Relaxed point defects in LiNb3O8 (P21/c)

Each is one defect in a periodic cell, named by the atoms that it adds and removes. Nearby atoms may have rearranged, and its site needn't be the most stable one. Unless it was free, the lattice is the bulk crystal's, which may come from another functional.

N in place of one O atom (Li8NNb24O63, charge +3, atomic moments summing to 1.5 μB), loosely relaxed in HSE06:
96
Lattice="7.4916 -5.0249 0.0025 7.4916 5.0249 0.0025 2.9267 0 14.6363" pbc="T T T"
O 2.424 -0.529 0.606
O 9.938 -0.492 0.605
O 6.136 -2.173 0.707
O 6.152 2.888 0.757
Nb 5.231 1.248 1.075
Nb 12.716 1.226 1.071
Li 8.883 -3.821 1.19
Li 8.933 1.246 1.176
O 7.057 0.361 1.418
O 3.535 2.124 1.434
O 11.016 2.12 1.46
O 14.487 0.347 1.553
O 8.527 -2.046 2.254
Nb 6.879 -1.247 2.339
O 4.676 -0.37 2.26
O 12.147 -0.39 2.3
O 8.512 3.01 2.33
Nb 6.832 3.711 2.444
Nb 10.502 -1.356 2.458
Nb 3.027 -1.347 2.478
O 5.727 -2.864 3.121
O 2.032 0.316 3.202
O 9.538 0.318 3.177
O 5.809 2.076 3.18
O 10.509 -2.224 4.138
O 6.777 -0.478 4.159
O 10.542 2.837 4.155
O 14.241 -0.406 4.337
Nb 9.722 1.091 4.846
Nb 13.267 1.291 4.752
Nb 9.569 -3.879 4.853
Nb 5.705 1.089 4.868
O 11.603 0.445 4.963
O 7.852 -2.988 5.069
O 4.023 0.376 5.051
O 7.977 2.032 5.113
O 9.108 -0.445 5.848
O 5.569 2.728 5.842
Li 11.205 -1.451 5.87
O 8.896 4.672 5.935
O 5.621 -2.298 5.955
Nb 7.395 3.51 6.145
Li 3.822 -1.335 6.198
Nb 7.41 -1.309 6.259
O 6.476 0.29 6.594
O 10.201 -3.037 6.709
O 10.276 1.982 6.751
N 13.204 0.072 7.069
O 12.091 -0.156 7.59
O 7.692 -1.999 7.94
O 7.613 3.035 7.893
O 3.926 -0.303 8.048
Nb 10.484 -3.729 8.387
Li 6.578 1.318 8.42
Nb 10.496 1.525 8.506
O 12.279 -2.753 8.699
O 8.995 0.35 8.709
O 8.787 -4.586 8.803
Li 14.181 1.463 8.806
O 12.323 2.284 8.801
O 9.91 2.99 9.528
O 10.051 -2.041 9.573
O 6.382 -0.384 9.589
O 13.785 -0.443 9.676
Nb 4.7 -1.094 9.772
Nb 8.333 -1.144 9.787
Nb 8.158 3.935 9.809
Nb 12.119 -1.307 9.886
O 11.148 0.396 10.294
O 7.395 -2.8 10.515
O 3.63 0.467 10.486
O 7.356 2.19 10.499
O 8.374 -0.317 11.438
O 12.173 -2.162 11.517
O 15.85 -0.321 11.477
O 12.091 2.942 11.458
Nb 7.382 1.339 12.17
Nb 11.07 1.308 12.196
Nb 14.89 1.358 12.195
Nb 11.022 -3.781 12.308
O 13.245 0.388 12.346
O 9.39 2.008 12.31
O 9.374 -2.983 12.392
O 5.73 0.366 12.383
O 10.905 -0.354 13.087
O 6.871 -2.124 13.213
O 14.376 -2.124 13.19
O 3.348 -0.365 13.223
Li 9.023 -1.206 13.466
Li 8.961 3.776 13.476
Nb 5.174 -1.25 13.57
Nb 12.678 -1.227 13.577
O 11.765 -2.854 13.934
O 11.745 2.132 13.883
O 7.984 0.526 14.036
O 15.451 0.489 14.043

N in place of one O atom (Li8NNb24O63, charge +2, atomic moments summing to 0.8 μB), loosely relaxed in HSE06:
96
Lattice="7.4916 -5.0249 0.0025 7.4916 5.0249 0.0025 2.9267 0 14.6363" pbc="T T T"
O 2.446 -0.508 0.617
O 9.937 -0.485 0.565
O 6.171 -2.148 0.694
O 6.149 2.853 0.727
Li 8.911 -3.817 1.125
Nb 5.262 1.22 1.069
Nb 12.768 1.239 1.054
Li 8.919 1.26 1.131
O 7.067 0.343 1.451
O 14.543 0.327 1.471
O 3.559 2.11 1.465
O 11.08 2.128 1.481
O 8.568 -2.049 2.231
O 12.195 -0.387 2.236
Nb 6.907 -1.298 2.342
Nb 10.534 -1.278 2.301
O 4.694 -0.376 2.297
O 8.562 2.981 2.281
Nb 6.883 3.714 2.402
Nb 3.035 -1.338 2.471
O 5.847 -2.918 3.139
O 9.632 0.327 3.199
O 5.824 2.067 3.186
O 2.062 0.308 3.291
O 10.614 -2.125 4.097
O 6.786 -0.458 4.152
O 14.237 -0.503 4.181
O 10.617 2.85 4.155
Nb 9.703 -3.606 4.772
Nb 5.692 1.032 4.797
Nb 13.399 1.255 4.824
O 7.983 -2.77 4.911
Nb 9.798 1.146 4.857
O 8.068 2.073 5.015
O 4.017 0.351 5.081
O 11.724 0.49 5.132
O 9.176 -0.392 5.879
O 5.488 2.718 5.888
O 5.707 -2.265 5.953
O 15.942 0.018 6.057
Li 11.201 -1.271 6.216
Nb 7.241 3.307 6.232
Li 3.959 -1.396 6.276
Nb 7.464 -1.248 6.251
N 14.706 0.333 6.405
O 6.527 0.377 6.548
O 10.211 -3.08 6.707
O 10.248 2.051 6.754
O 7.7 -1.984 7.907
O 7.637 2.923 7.947
O 3.888 -0.356 8.034
O 11.412 -0.333 8.022
Nb 10.493 -3.765 8.421
Nb 10.496 1.286 8.417
Li 6.621 1.248 8.613
Li 14.237 1.374 8.699
O 8.79 -4.645 8.803
O 12.26 -2.831 8.761
O 8.795 0.395 8.779
O 12.281 2.193 8.772
O 9.93 -2.118 9.591
O 6.299 -0.483 9.608
O 13.791 -0.472 9.57
O 9.922 2.902 9.606
Nb 12.112 -1.203 9.735
Nb 4.623 -1.221 9.754
Nb 8.293 -1.161 9.805
Nb 8.272 3.845 9.826
O 7.315 -2.839 10.494
O 3.58 0.418 10.464
O 11.073 0.412 10.472
O 7.286 2.177 10.509
O 12.057 -2.091 11.493
O 8.336 -0.333 11.477
O 15.813 -0.342 11.48
O 12.054 2.929 11.496
Nb 11.006 -3.739 12.22
Nb 7.355 1.326 12.165
Nb 11.004 1.305 12.223
Nb 14.844 1.354 12.17
O 13.204 0.389 12.342
O 9.336 -2.992 12.356
O 5.705 0.386 12.373
O 9.331 2.041 12.365
O 6.839 -2.123 13.191
O 14.331 -2.129 13.195
O 3.356 -0.323 13.202
O 10.85 -0.32 13.188
Li 8.976 -1.211 13.412
Li 8.965 3.8 13.439
Nb 12.622 -1.254 13.491
Nb 5.133 -1.234 13.568
O 11.734 -2.858 13.917
O 11.737 2.164 13.928
O 15.448 0.506 14.044
O 7.955 0.497 14.052

N in place of one O atom (Li8NNb24O63, charge +1), loosely relaxed in HSE06:
96
Lattice="7.4916 -5.0249 0.0025 7.4916 5.0249 0.0025 2.9267 0 14.6363" pbc="T T T"
O 2.452 -0.516 0.609
O 9.938 -0.503 0.58
O 6.165 -2.15 0.706
O 6.14 2.833 0.707
Li 8.932 -3.823 1.147
Nb 5.269 1.199 1.073
Nb 12.776 1.232 1.068
Li 8.922 1.226 1.158
O 14.552 0.308 1.428
O 7.048 0.32 1.464
O 3.559 2.097 1.475
O 11.083 2.116 1.49
O 8.567 -2.044 2.224
O 12.19 -0.403 2.23
O 4.686 -0.395 2.299
O 8.57 2.962 2.27
Nb 6.896 -1.328 2.388
Nb 10.538 -1.313 2.358
Nb 6.887 3.705 2.382
Nb 3.035 -1.356 2.483
O 5.888 -2.954 3.146
O 9.633 0.336 3.21
O 5.821 2.072 3.178
O 2.062 0.302 3.281
O 10.565 -2.15 4.114
O 14.236 -0.498 4.113
O 6.782 -0.41 4.155
O 10.625 2.863 4.174
Nb 9.642 -3.675 4.814
Nb 5.697 1.093 4.83
O 7.985 -2.724 4.904
Nb 9.741 1.167 4.87
Nb 13.391 1.207 4.894
O 8.056 2.136 5.038
O 4.026 0.386 5.086
O 11.697 0.489 5.154
O 5.682 -2.211 5.921
O 9.15 -0.365 5.887
O 5.485 2.785 5.876
O 15.928 0.069 6.022
Li 3.95 -1.391 6.232
Li 11.171 -1.268 6.189
Nb 7.426 -1.24 6.241
Nb 7.224 3.46 6.24
N 14.604 0.426 6.473
O 6.519 0.403 6.562
O 10.232 -3.046 6.721
O 10.252 2.057 6.76
O 7.697 -1.957 7.903
O 7.646 2.949 7.942
O 3.9 -0.36 8.025
O 11.413 -0.34 8.025
Nb 10.513 -3.763 8.413
Nb 10.501 1.283 8.413
Li 14.266 1.314 8.539
Li 6.644 1.257 8.567
O 8.822 -4.645 8.819
O 12.276 -2.836 8.765
O 8.805 0.394 8.789
O 12.294 2.182 8.763
O 9.937 -2.12 9.59
O 6.301 -0.481 9.604
O 13.792 -0.478 9.579
O 9.935 2.898 9.605
Nb 4.631 -1.233 9.745
Nb 12.115 -1.206 9.739
Nb 8.292 -1.174 9.797
Nb 8.275 3.838 9.794
O 7.32 -2.855 10.481
O 3.599 0.41 10.466
O 11.08 0.41 10.477
O 7.302 2.164 10.509
O 12.061 -2.099 11.492
O 15.806 -0.354 11.466
O 8.333 -0.344 11.471
O 12.06 2.918 11.489
Nb 11.019 -3.746 12.218
Nb 7.365 1.321 12.165
Nb 11.016 1.296 12.229
Nb 14.855 1.334 12.155
O 9.344 -3.003 12.351
O 5.711 0.383 12.373
O 13.207 0.382 12.352
O 9.34 2.029 12.371
O 6.843 -2.134 13.177
O 14.335 -2.136 13.194
O 3.365 -0.335 13.193
O 10.855 -0.329 13.191
Li 8.978 -1.227 13.429
Li 8.966 3.797 13.446
Nb 12.631 -1.255 13.519
Nb 5.147 -1.243 13.565
O 11.74 -2.867 13.919
O 11.746 2.156 13.931
O 7.956 0.479 14.05
O 15.451 0.511 14.045

N in place of one O atom (Li8NNb24O63, charge -1), loosely relaxed in HSE06:
96
Lattice="7.4916 -5.0249 0.0025 7.4916 5.0249 0.0025 2.9267 0 14.6363" pbc="T T T"
O 2.468 -0.517 0.578
O 9.954 -0.516 0.582
O 6.178 -2.147 0.688
O 6.174 2.859 0.697
Nb 5.303 1.226 1.086
Nb 12.785 1.264 1.1
Li 8.963 -3.812 1.189
Li 8.932 1.199 1.195
O 7.049 0.312 1.44
O 14.57 0.32 1.422
O 3.592 2.119 1.459
O 11.072 2.123 1.453
O 8.587 -2.046 2.269
O 4.706 -0.396 2.278
O 12.215 -0.394 2.262
O 8.573 2.982 2.258
Nb 6.901 -1.333 2.441
Nb 6.902 3.735 2.397
Nb 3.057 -1.338 2.48
Nb 10.563 -1.341 2.481
O 5.898 -2.926 3.117
O 5.864 2.105 3.142
O 2.097 0.335 3.165
O 9.594 0.331 3.162
O 10.62 -2.168 4.141
O 6.866 -0.394 4.148
O 14.33 -0.43 4.149
O 10.604 2.846 4.136
Nb 9.616 1.161 4.846
Nb 9.649 -3.866 4.855
Nb 5.823 1.232 4.896
O 8.021 -2.883 5.039
O 4.143 0.487 5.032
Nb 13.3 1.17 4.99
O 7.991 2.096 5.011
O 11.601 0.465 5.057
O 5.629 -2.119 5.811
O 9.114 -0.399 5.862
O 5.623 2.826 5.876
O 9.146 4.65 5.856
Li 3.748 -1.291 6.113
Li 11.23 -1.287 6.137
Nb 7.393 -1.281 6.23
Nb 7.361 3.83 6.248
O 6.543 0.366 6.604
N 14.009 0.398 6.636
O 10.257 -3.017 6.737
O 10.235 1.999 6.733
O 7.647 -1.987 7.917
O 7.651 3.044 7.945
O 3.89 -0.358 8.024
O 11.365 -0.359 8.036
Nb 10.504 -3.751 8.397
Nb 10.486 1.273 8.394
Li 6.671 1.309 8.475
Li 14.145 1.31 8.538
O 8.807 -4.624 8.805
O 12.275 -2.84 8.773
O 8.785 0.394 8.789
O 12.266 2.182 8.766
O 9.917 -2.117 9.589
O 6.279 -0.473 9.599
O 13.76 -0.462 9.629
O 9.926 2.906 9.593
Nb 4.609 -1.22 9.733
Nb 12.097 -1.213 9.741
Nb 8.258 3.829 9.744
Nb 8.261 -1.184 9.783
O 7.313 -2.851 10.509
O 3.59 0.407 10.477
O 11.067 0.409 10.485
O 7.318 2.168 10.511
O 15.792 -0.346 11.448
O 12.047 -2.108 11.485
O 8.317 -0.342 11.454
O 12.05 2.916 11.481
Nb 11.023 -3.741 12.232
Nb 7.368 1.328 12.177
Nb 11.021 1.291 12.234
Nb 14.87 1.299 12.169
O 9.353 -2.992 12.357
O 5.713 0.389 12.368
O 13.198 0.392 12.377
O 9.35 2.035 12.368
O 6.846 -2.129 13.168
O 14.335 -2.121 13.178
O 3.364 -0.341 13.187
O 10.849 -0.336 13.194
Li 8.965 -1.223 13.46
Li 8.968 3.811 13.465
Nb 5.158 -1.255 13.554
Nb 12.631 -1.247 13.561
O 11.748 -2.878 13.934
O 11.747 2.149 13.934
O 7.967 0.51 14.042
O 15.468 0.528 14.052

N in place of one O atom (Li8NNb24O63, atomic moments summing to 0.7 μB), loosely relaxed in HSE06:
96
Lattice="7.4916 -5.0249 0.0025 7.4916 5.0249 0.0025 2.9267 0 14.6363" pbc="T T T"
O 2.463 -0.52 0.59
O 9.95 -0.519 0.592
O 6.178 -2.139 0.69
O 6.16 2.869 0.701
Nb 5.288 1.236 1.075
Nb 12.796 1.258 1.069
Li 8.954 -3.809 1.182
Li 8.946 1.214 1.181
O 7.059 0.339 1.439
O 14.561 0.329 1.423
O 3.574 2.118 1.465
O 11.078 2.121 1.46
O 8.574 -2.032 2.284
O 4.707 -0.39 2.272
O 12.206 -0.381 2.266
O 8.575 2.988 2.272
Nb 6.9 -1.29 2.416
Nb 10.562 -1.329 2.449
Nb 6.902 3.735 2.4
Nb 3.063 -1.349 2.47
O 5.882 -2.91 3.121
O 2.101 0.337 3.189
O 9.61 0.337 3.174
O 5.853 2.116 3.153
O 10.599 -2.168 4.141
O 14.335 -0.408 4.133
O 10.606 2.837 4.143
O 6.837 -0.384 4.151
Nb 9.646 -3.807 4.83
Nb 9.642 1.15 4.856
Nb 5.8 1.238 4.9
Nb 13.287 1.211 4.893
O 4.13 0.492 5.041
O 7.989 2.089 5.011
O 7.97 -2.916 5.055
O 11.634 0.445 5.076
O 5.617 -2.143 5.817
O 9.105 -0.408 5.847
O 5.66 2.87 5.879
O 9.107 4.65 5.871
Li 3.753 -1.292 6.124
Nb 7.375 -1.273 6.24
Li 11.236 -1.307 6.152
Nb 7.477 3.71 6.24
O 6.528 0.373 6.608
O 10.236 -3.035 6.729
N 14.041 0.401 6.658
O 10.234 1.992 6.725
O 7.647 -1.984 7.908
O 7.685 2.996 7.927
O 3.886 -0.361 8.026
O 11.389 -0.354 8.025
Nb 10.494 -3.758 8.4
Nb 10.501 1.27 8.398
Li 6.661 1.296 8.496
Li 14.153 1.333 8.624
O 8.797 -4.642 8.794
O 12.268 -2.845 8.76
O 8.797 0.388 8.781
O 12.269 2.185 8.766
O 9.918 -2.123 9.584
O 6.286 -0.476 9.601
O 13.779 -0.488 9.615
O 9.927 2.896 9.596
Nb 4.613 -1.215 9.737
Nb 12.106 -1.223 9.738
Nb 8.269 -1.175 9.786
Nb 8.271 3.834 9.783
O 7.308 -2.86 10.487
O 3.583 0.407 10.474
O 11.075 0.403 10.477
O 7.312 2.163 10.502
O 12.051 -2.11 11.484
O 8.321 -0.346 11.459
O 15.81 -0.347 11.462
O 12.052 2.916 11.482
Nb 11.016 -3.739 12.23
Nb 7.363 1.329 12.17
Nb 11.017 1.293 12.226
Nb 14.859 1.322 12.162
O 9.345 -2.993 12.354
O 5.711 0.385 12.369
O 13.204 0.386 12.369
O 9.344 2.03 12.363
O 6.845 -2.129 13.17
O 14.333 -2.127 13.18
O 3.362 -0.337 13.193
O 10.854 -0.334 13.194
Li 8.969 -1.219 13.451
Li 8.97 3.805 13.46
Nb 5.148 -1.248 13.558
Nb 12.629 -1.247 13.554
O 11.744 -2.873 13.931
O 11.746 2.15 13.929
O 7.962 0.509 14.046
O 15.459 0.519 14.044
